Relaxed crystal structures

Zr2Nb2Rh (I4/mmm), relaxed in PBEsol:
{"group": "I4/mmm", "cell": {"a": 3.305, "c": 16.585}, "sites": [["Zr", "4e", 0, 0, 0.4032], ["Nb", "4e", 0, 0, 0.2051], ["Rh", "2a", 0, 0, 0]]}

Y2Zr2Rh (I4/mmm), relaxed in r2SCAN:
{"group": "I4/mmm", "cell": {"a": 3.38, "c": 21.477}, "sites": [["Zr", "4e", 0, 0, 0.428], ["Y", "4e", 0, 0, 0.1829], ["Rh", "2a", 0, 0, 0]]}
